Relaxed crystal structures

MgSn2S4 (Fd-3m), relaxed in r2SCAN+rVV10:
{"group": "Fd-3m", "origin": 2, "cell": {"a": 10.939}, "sites": [["Mg", "8a", 0.125, 0.125, 0.125], ["Sn", "16d", 0.5, 0.5, 0.5], ["S", "32e", 0.2539, 0.2539, 0.2539]]}

CuSn2S4 (Fd-3m), relaxed in r2SCAN+rVV10:
{"group": "Fd-3m", "origin": 2, "cell": {"a": 10.544}, "sites": [["Cu", "8a", 0.125, 0.125, 0.125], ["Sn", "16d", 0.5, 0.5, 0.5], ["S", "32e", 0.2501, 0.2501, 0.2501]]}

ScSnS2 (R-3m), relaxed in r2SCAN+rVV10:
{"group": "R-3m", "cell": {"a": 3.626, "c": 24.906}, "sites": [["Sn", "3a", 0, 0, 0], ["Sc", "3b", 0, 0, 0.5], ["S", "6c", 0, 0, 0.1087]]}

YSnS2 (R-3m), relaxed in r2SCAN+rVV10:
{"group": "R-3m", "cell": {"a": 3.858, "c": 25.473}, "sites": [["Sn", "3a", 0, 0, 0], ["Y", "3b", 0, 0, 0.5], ["S", "6c", 0, 0, 0.1068]]}

Ba3Sn2S3 (I4/mmm), relaxed in r2SCAN+rVV10:
{"group": "I4/mmm", "cell": {"a": 4.424, "c": 26.057}, "sites": [["Ba", "2a", 0, 0, 0], ["S", "2b", 0, 0, 0.5], ["S", "4e", 0, 0, 0.1202], ["Ba", "4e", 0, 0, 0.3742], ["Sn", "4e", 0, 0, 0.2336]]}

Ca4Sn3S5 (I4/mmm), relaxed in r2SCAN+rVV10:
{"group": "I4/mmm", "cell": {"a": 4.001, "c": 37.292}, "sites": [["Sn", "2a", 0, 0, 0], ["S", "2b", 0, 0, 0.5], ["S", "4e", 0, 0, 0.0778], ["Ca", "4e", 0, 0, 0.1549], ["Sn", "4e", 0, 0, 0.2629], ["S", "4e", 0, 0, 0.3477], ["Ca", "4e", 0, 0, 0.423]]}

HfSn3S6 (R3m), relaxed in r2SCAN+rVV10:
{"group": "R3m", "cell": {"a": 3.643, "c": 61.73}, "sites": [["Sn", "3a", 0, 0, 0], ["S", "3a", 0, 0, 0.0492], ["Hf", "3a", 0, 0, 0.4065], ["S", "3a", 0, 0, 0.7627], ["S", "3a", 0, 0, 0.1443], ["Sn", "3a", 0, 0, 0.5015], ["S", "3a", 0, 0, 0.8587], ["S", "3a", 0, 0, 0.2414], ["Sn", "3a", 0, 0, 0.5982], ["S", "3a", 0, 0, 0.9572]]}

Hf3Sn5S12 (R-3m), relaxed in r2SCAN+rVV10:
{"group": "R-3m", "cell": {"a": 3.605, "c": 123.515}, "sites": [["Hf", "3a", 0, 0, 0], ["Hf", "6c", 0, 0, 0.4035], ["Sn", "6c", 0, 0, 0.2984], ["Sn", "6c", 0, 0, 0.4511], ["Sn", "3b", 0, 0, 0.5], ["S", "6c", 0, 0, 0.3214], ["S", "6c", 0, 0, 0.2754], ["S", "6c", 0, 0, 0.0817], ["S", "6c", 0, 0, 0.2276], ["S", "6c", 0, 0, 0.1298], ["S", "6c", 0, 0, 0.1787]]}

Hf3Sn5S12 (Pm), relaxed in r2SCAN+rVV10:
{"group": "Pm", "cell": {"a": 9.214, "b": 3.704, "c": 13.906, "beta": 89.9}, "sites": [["Sn", "1a", 0.165, 0, 0.051], ["Hf", "1b", 0.3471, 0.5, 0.5478], ["Hf", "1b", 0.8385, 0.5, 0.9454], ["Hf", "1a", 0.6701, 0, 0.4494], ["Sn", "1b", 0.4709, 0.5, 0.1716], ["Sn", "1a", 0.0522, 0, 0.6725], ["Sn", "1a", 0.5438, 0, 0.8254], ["Sn", "1b", 0.9679, 0.5, 0.3293], ["S", "1b", 0.9868, 0.5, 0.1048], ["S", "1a", 0.5211, 0, 0.6053], ["S", "1a", 0.0182, 0, 0.8921], ["S", "1b", 0.4947, 0.5, 0.3922], ["S", "1b", 0.3356, 0.5, 0.9947], ["S", "1a", 0.1796, 0, 0.4939], ["S", "1a", 0.674, 0, 0.0031], ["S", "1b", 0.8354, 0.5, 0.506], ["S", "1a", 0.2816, 0, 0.2157], ["S", "1b", 0.2399, 0.5, 0.7148], ["S", "1b", 0.7328, 0.5, 0.781], ["S", "1a", 0.7806, 0, 0.2846]]}

Hf3Sn5S12 (P-1), relaxed in r2SCAN+rVV10:
{"group": "P-1", "cell": {"a": 7.025, "b": 9.609, "c": 6.571, "alpha": 90.33, "beta": 90.02, "gamma": 89.83}, "sites": [["Sn", "1b", 0, 0, 0.5], ["Hf", "1d", 0.5, 0, 0], ["Hf", "1g", 0, 0.5, 0.5], ["Hf", "1e", 0.5, 0.5, 0], ["Sn", "2i", 0.0681, 0.2542, 0.9755], ["Sn", "2i", 0.5674, 0.2478, 0.5114], ["S", "2i", 0.4731, 0.2502, 0.1158], ["S", "2i", 0.9708, 0.2512, 0.3716], ["S", "2i", 0.3174, 0.0549, 0.675], ["S", "2i", 0.3126, 0.4479, 0.6781], ["S", "2i", 0.812, 0.4487, 0.8201], ["S", "2i", 0.8074, 0.0615, 0.8232]]}
